Relaxed structures from a DFT study of N on O's site next to a vacancy of Al in Al2O3 (C2/m); at a 3-fold site of O

They can include metastable forms, forms that only their symmetry keeps from distorting, and reference structures, such as a clean host or a free molecule. Many lattices were held, and may come from another functional. Learned potentials proposed many of the starting structures, and made any amorphous part.

A supercell with the defect (39 Al, 1 N and 59 O atoms, charge +3, net moment 1 μB), relaxed in HSE06:
99
Lattice="4.5511 -7.275 5.4425 -4.5511 -7.275 -5.4425 2.7066 0 -10.9108" pbc="T T T"
Al -1.175 -7.254 -14.764
O -0.786 -7.281 -13.046
Al -1.148 -8.731 -11.957
Al -1.111 -5.873 -11.905
O 0.706 -2.886 -11.311
O 0.752 -11.586 -11.241
O 0.746 -8.73 -11.249
O 0.752 -5.874 -11.241
O -1.295 -7.297 -10.549
Al 0.447 -10.135 -9.95
Al 0.447 -7.326 -9.95
Al 0.664 -4.442 -9.858
O 2.501 -13 -9.571
N 3.483 -8.731 -9.616
O 2.501 -4.461 -9.572
O 2.449 -1.456 -9.608
O 2.792 -9.84 -9.494
O 2.792 -7.621 -9.492
Al -2.573 -7.285 -9.279
Al 3.376 -2.932 -9.321
Al 3.521 -11.582 -9.243
Al 3.521 -5.879 -9.243
O 0.421 -11.529 -8.776
O 0.317 -8.73 -8.781
O 0.421 -5.931 -8.776
O 0.305 -2.94 -8.801
O -2.116 -7.283 -7.595
O 3.765 -2.905 -7.604
O 3.774 -11.623 -7.52
O 3.774 -5.837 -7.52
Al 0.717 -8.73 -7.064
Al 0.648 -2.913 -7.069
Al 0.715 -11.612 -7.045
Al 0.715 -5.849 -7.046
O 1.603 -13.097 -6.773
O 1.714 -10.158 -6.791
O 1.714 -7.302 -6.791
O 1.603 -4.363 -6.774
O 1.58 -1.455 -6.795
Al -2.433 -8.73 -6.454
Al 3.44 -4.312 -6.462
Al -2.441 -5.86 -6.444
Al 3.424 -10.376 -6.205
Al 3.424 -7.084 -6.205
O 5.258 -7.297 -5.868
O -0.592 -11.626 -5.823
O -0.578 -8.73 -5.828
O -0.592 -5.834 -5.823
O -0.672 -2.862 -5.821
O 3.304 -8.73 -5.161
O -2.588 -7.278 -5.096
O 3.256 -2.888 -5.107
O 3.32 -11.734 -5.006
O 3.32 -5.726 -5.006
Al -0.764 -10.184 -4.461
Al 5.185 -8.73 -4.474
Al -0.764 -7.275 -4.461
Al -0.778 -4.364 -4.466
Al 5.215 -5.743 -4.416
O 1.035 -13.123 -4.135
O 1.1 -10.202 -4.142
O 1.1 -7.257 -4.143
O 1.035 -4.336 -4.135
O 1.051 -1.455 -4.128
Al 1.967 -11.685 -3.821
Al 1.997 -8.73 -3.841
Al 1.967 -5.774 -3.821
Al 1.978 -2.899 -3.836
O 4.856 -7.246 -3.358
O -1.098 -11.646 -3.32
O -1.044 -8.73 -3.321
O -1.098 -5.813 -3.32
O -1.156 -2.893 -3.325
O 2.435 -2.901 -2.153
O 2.44 -11.688 -2.15
O 2.375 -8.73 -2.116
O 2.44 -5.771 -2.15
Al -0.684 -11.648 -1.613
Al -0.664 -8.729 -1.615
Al 5.199 -7.273 -1.626
Al -0.684 -5.81 -1.613
Al -0.672 -2.908 -1.63
O 0.257 -13.102 -1.329
O 0.256 -10.198 -1.285
O 0.256 -7.261 -1.285
O 0.257 -4.357 -1.329
O 0.264 -1.455 -1.347
Al 2.099 -10.264 -1.077
Al 2.099 -7.195 -1.078
Al 2.11 -4.324 -1.002
O 3.879 -7.323 -0.378
O 1.97 -11.634 0.333
O 1.97 -5.825 0.333
O 1.963 -2.906 0.346
O 1.767 -8.73 0.401
Al 3.816 -8.73 1.015
Al 3.773 -5.82 0.976
O 3.395 -7.292 2.118
Al 3.879 -7.276 3.814

A supercell with the defect (39 Al, 1 N and 59 O atoms, charge +3, net moment 1 μB), relaxed in PBEsol:
99
Lattice="4.5511 -7.275 5.4425 -4.5511 -7.275 -5.4425 2.7066 0 -10.9108" pbc="T T T"
Al -1.165 -7.254 -14.759
O -0.759 -7.28 -13.042
Al -1.139 -8.73 -11.948
Al -1.106 -5.872 -11.9
O 0.711 -2.888 -11.298
O 0.757 -11.591 -11.235
O 0.753 -8.73 -11.245
O 0.758 -5.869 -11.235
O -1.288 -7.298 -10.555
Al 0.468 -10.136 -9.947
Al 0.468 -7.325 -9.948
Al 0.66 -4.434 -9.862
O 2.496 -13.004 -9.57
N 3.456 -8.73 -9.602
O 2.496 -4.455 -9.571
O 2.449 -1.455 -9.602
O 2.745 -9.85 -9.516
O 2.745 -7.61 -9.517
Al -2.561 -7.288 -9.277
Al 3.386 -2.931 -9.317
Al 3.515 -11.58 -9.245
Al 3.515 -5.879 -9.245
O 0.41 -11.535 -8.776
O 0.298 -8.73 -8.78
O 0.411 -5.925 -8.776
O 0.279 -2.935 -8.799
O -2.085 -7.283 -7.593
O 3.792 -2.905 -7.6
O 3.789 -11.618 -7.52
O 3.789 -5.842 -7.52
Al 0.705 -8.73 -7.064
Al 0.641 -2.911 -7.065
Al 0.711 -11.615 -7.044
Al 0.71 -5.846 -7.045
O 1.609 -13.1 -6.771
O 1.715 -10.156 -6.8
O 1.715 -7.303 -6.799
O 1.609 -4.36 -6.772
O 1.587 -1.455 -6.793
Al -2.428 -8.73 -6.452
Al 3.445 -4.313 -6.458
Al -2.436 -5.859 -6.444
Al 3.425 -10.368 -6.211
Al 3.425 -7.092 -6.212
O 5.263 -7.296 -5.854
O -0.589 -11.629 -5.81
O -0.577 -8.73 -5.815
O -0.59 -5.831 -5.81
O -0.673 -2.859 -5.805
O 3.305 -8.73 -5.171
O -2.589 -7.28 -5.106
O 3.263 -2.887 -5.113
O 3.321 -11.739 -5.013
O 3.32 -5.721 -5.013
Al -0.765 -10.185 -4.462
Al 5.184 -8.73 -4.468
Al -0.765 -7.275 -4.462
Al -0.782 -4.361 -4.465
Al 5.211 -5.751 -4.419
O 1.031 -13.127 -4.128
O 1.097 -10.202 -4.139
O 1.097 -7.258 -4.139
O 1.031 -4.333 -4.128
O 1.045 -1.455 -4.121
Al 1.973 -11.687 -3.818
Al 2.007 -8.73 -3.838
Al 1.973 -5.773 -3.818
Al 1.991 -2.898 -3.834
O 4.83 -7.25 -3.356
O -1.122 -11.647 -3.323
O -1.066 -8.73 -3.326
O -1.123 -5.813 -3.324
O -1.187 -2.895 -3.321
O 2.472 -11.688 -2.148
O 2.395 -8.73 -2.108
O 2.472 -5.772 -2.148
O 2.467 -2.902 -2.15
Al -0.689 -11.65 -1.616
Al -0.672 -8.73 -1.621
Al 5.192 -7.274 -1.622
Al -0.69 -5.81 -1.617
Al -0.674 -2.909 -1.629
O 0.272 -1.455 -1.35
O 0.267 -13.1 -1.334
O 0.26 -10.198 -1.29
O 0.26 -7.261 -1.29
O 0.266 -4.359 -1.335
Al 2.1 -10.264 -1.072
Al 2.1 -7.196 -1.072
Al 2.116 -4.326 -1.002
O 3.878 -7.325 -0.362
O 1.962 -11.634 0.322
O 1.962 -5.825 0.322
O 1.963 -2.905 0.337
O 1.754 -8.73 0.397
Al 3.803 -8.73 1.023
Al 3.769 -5.823 0.978
O 3.365 -7.29 2.123
Al 3.878 -7.276 3.815

A supercell with the defect (39 Al, 1 N and 59 O atoms, charge +3, net moment 1 μB), relaxed in RPBE:
99
Lattice="4.5511 -7.275 5.4425 -4.5511 -7.275 -5.4425 2.7066 0 -10.9108" pbc="T T T"
Al -1.165 -7.255 -14.76
O -0.743 -7.28 -13.048
Al -1.134 -8.73 -11.953
Al -1.1 -5.872 -11.905
O 0.715 -2.884 -11.301
O 0.765 -11.59 -11.232
O 0.76 -8.73 -11.242
O 0.765 -5.87 -11.232
O -1.292 -7.298 -10.556
Al 0.465 -10.136 -9.941
Al 0.464 -7.324 -9.941
Al 0.654 -4.433 -9.856
O 2.492 -13.006 -9.567
N 3.452 -8.73 -9.579
O 2.492 -4.454 -9.567
O 2.445 -1.455 -9.598
O 2.73 -9.857 -9.503
O 2.73 -7.602 -9.503
Al -2.56 -7.288 -9.278
Al 3.386 -2.93 -9.318
Al 3.516 -11.584 -9.246
Al 3.516 -5.876 -9.246
O 0.391 -11.537 -8.77
O 0.28 -8.73 -8.773
O 0.391 -5.923 -8.77
O 0.262 -2.933 -8.796
O -2.068 -7.283 -7.599
O 3.808 -2.904 -7.605
O 3.805 -11.618 -7.525
O 3.805 -5.842 -7.526
Al 0.707 -8.73 -7.064
Al 0.64 -2.911 -7.065
Al 0.711 -11.614 -7.043
Al 0.711 -5.845 -7.044
O 1.611 -13.101 -6.776
O 1.721 -10.156 -6.809
O 1.721 -7.303 -6.809
O 1.611 -4.359 -6.777
O 1.589 -1.455 -6.799
Al -2.422 -8.73 -6.458
Al 3.451 -4.312 -6.463
Al -2.429 -5.86 -6.45
Al 3.429 -10.367 -6.219
Al 3.43 -7.092 -6.219
O 5.267 -7.299 -5.858
O -0.584 -11.629 -5.808
O -0.57 -8.73 -5.813
O -0.584 -5.831 -5.808
O -0.669 -2.86 -5.803
O 3.301 -8.729 -5.178
O -2.593 -7.281 -5.107
O 3.259 -2.887 -5.114
O 3.316 -11.738 -5.017
O 3.316 -5.722 -5.017
Al -0.768 -10.185 -4.456
Al 5.18 -8.73 -4.466
Al -0.768 -7.276 -4.456
Al -0.786 -4.361 -4.459
Al 5.205 -5.752 -4.414
O 1.028 -13.128 -4.122
O 1.097 -10.202 -4.134
O 1.096 -7.259 -4.134
O 1.028 -4.333 -4.122
O 1.041 -1.455 -4.116
Al 1.974 -11.687 -3.819
Al 2.012 -8.73 -3.84
Al 1.974 -5.773 -3.82
Al 1.991 -2.897 -3.835
O 4.814 -7.252 -3.353
O -1.137 -11.647 -3.317
O -1.081 -8.73 -3.319
O -1.138 -5.813 -3.318
O -1.205 -2.894 -3.314
O 2.491 -11.689 -2.155
O 2.491 -5.771 -2.155
O 2.484 -2.902 -2.156
O 2.413 -8.73 -2.113
Al -0.688 -11.651 -1.616
Al -0.67 -8.73 -1.619
Al 5.191 -7.274 -1.622
Al -0.688 -5.809 -1.616
Al -0.673 -2.909 -1.629
O 0.277 -1.455 -1.356
O 0.271 -13.101 -1.34
O 0.265 -10.199 -1.297
O 0.265 -7.261 -1.297
O 0.27 -4.358 -1.34
Al 2.107 -10.266 -1.08
Al 2.106 -7.194 -1.08
Al 2.122 -4.325 -1.007
O 3.882 -7.324 -0.36
O 1.958 -11.636 0.319
O 1.957 -5.824 0.319
O 1.959 -2.905 0.335
O 1.751 -8.73 0.407
Al 3.797 -8.73 1.03
Al 3.765 -5.824 0.984
O 3.347 -7.292 2.13
Al 3.879 -7.276 3.814

A supercell with the defect (39 Al, 1 N and 59 O atoms, charge +3, net moment 1 μB), relaxed in r2SCAN:
99
Lattice="4.5511 -7.275 5.4425 -4.5511 -7.275 -5.4425 2.7066 0 -10.9108" pbc="T T T"
Al -1.173 -7.255 -14.764
O -0.782 -7.281 -13.047
Al -1.146 -8.73 -11.954
Al -1.11 -5.873 -11.904
O 0.707 -2.886 -11.309
O 0.753 -11.587 -11.241
O 0.747 -8.73 -11.248
O 0.753 -5.873 -11.241
O -1.294 -7.297 -10.55
Al 0.451 -10.135 -9.949
Al 0.451 -7.325 -9.949
Al 0.66 -4.439 -9.86
O 2.496 -13.003 -9.573
N 3.479 -8.73 -9.6
O 2.496 -4.456 -9.573
O 2.447 -1.455 -9.607
O 2.772 -9.849 -9.503
O 2.773 -7.611 -9.503
Al -2.57 -7.286 -9.279
Al 3.378 -2.93 -9.321
Al 3.516 -11.584 -9.246
Al 3.516 -5.875 -9.246
O 0.416 -11.532 -8.776
O 0.313 -8.73 -8.779
O 0.416 -5.929 -8.775
O 0.299 -2.938 -8.8
O -2.111 -7.283 -7.596
O 3.769 -2.904 -7.604
O 3.775 -11.623 -7.523
O 3.775 -5.837 -7.523
Al 0.714 -8.73 -7.064
Al 0.647 -2.912 -7.067
Al 0.713 -11.613 -7.046
Al 0.713 -5.848 -7.045
O 1.605 -13.098 -6.773
O 1.714 -10.158 -6.794
O 1.714 -7.302 -6.793
O 1.605 -4.363 -6.773
O 1.582 -1.455 -6.794
Al -2.432 -8.73 -6.453
Al 3.441 -4.312 -6.461
Al -2.439 -5.86 -6.444
Al 3.425 -10.372 -6.211
Al 3.425 -7.087 -6.211
O 5.259 -7.297 -5.866
O -0.591 -11.626 -5.821
O -0.577 -8.73 -5.825
O -0.591 -5.834 -5.82
O -0.671 -2.862 -5.817
O 3.304 -8.73 -5.163
O -2.588 -7.279 -5.097
O 3.257 -2.888 -5.108
O 3.32 -11.733 -5.009
O 3.32 -5.727 -5.01
Al -0.763 -10.184 -4.46
Al 5.183 -8.73 -4.473
Al -0.763 -7.276 -4.46
Al -0.778 -4.364 -4.465
Al 5.211 -5.746 -4.418
O 1.035 -13.124 -4.134
O 1.1 -10.202 -4.142
O 1.1 -7.257 -4.141
O 1.035 -4.336 -4.134
O 1.05 -1.455 -4.127
Al 1.97 -11.685 -3.822
Al 2.001 -8.73 -3.841
Al 1.97 -5.775 -3.822
Al 1.981 -2.899 -3.837
O 4.849 -7.247 -3.357
O -1.099 -11.645 -3.319
O -1.046 -8.73 -3.319
O -1.099 -5.814 -3.319
O -1.159 -2.894 -3.322
O 2.445 -11.688 -2.15
O 2.445 -5.772 -2.15
O 2.441 -2.901 -2.153
O 2.379 -8.73 -2.114
Al -0.683 -11.649 -1.612
Al -0.666 -8.73 -1.613
Al 5.198 -7.273 -1.625
Al -0.683 -5.811 -1.612
Al -0.672 -2.908 -1.628
O 0.26 -13.102 -1.328
O 0.258 -10.198 -1.282
O 0.258 -7.261 -1.282
O 0.259 -4.357 -1.329
O 0.267 -1.455 -1.346
Al 2.101 -10.264 -1.074
Al 2.101 -7.195 -1.074
Al 2.112 -4.325 -1.002
O 3.881 -7.322 -0.374
O 1.969 -11.636 0.332
O 1.969 -5.824 0.332
O 1.963 -2.906 0.346
O 1.774 -8.73 0.397
Al 3.812 -8.73 1.017
Al 3.773 -5.821 0.978
O 3.392 -7.291 2.121
Al 3.879 -7.277 3.815
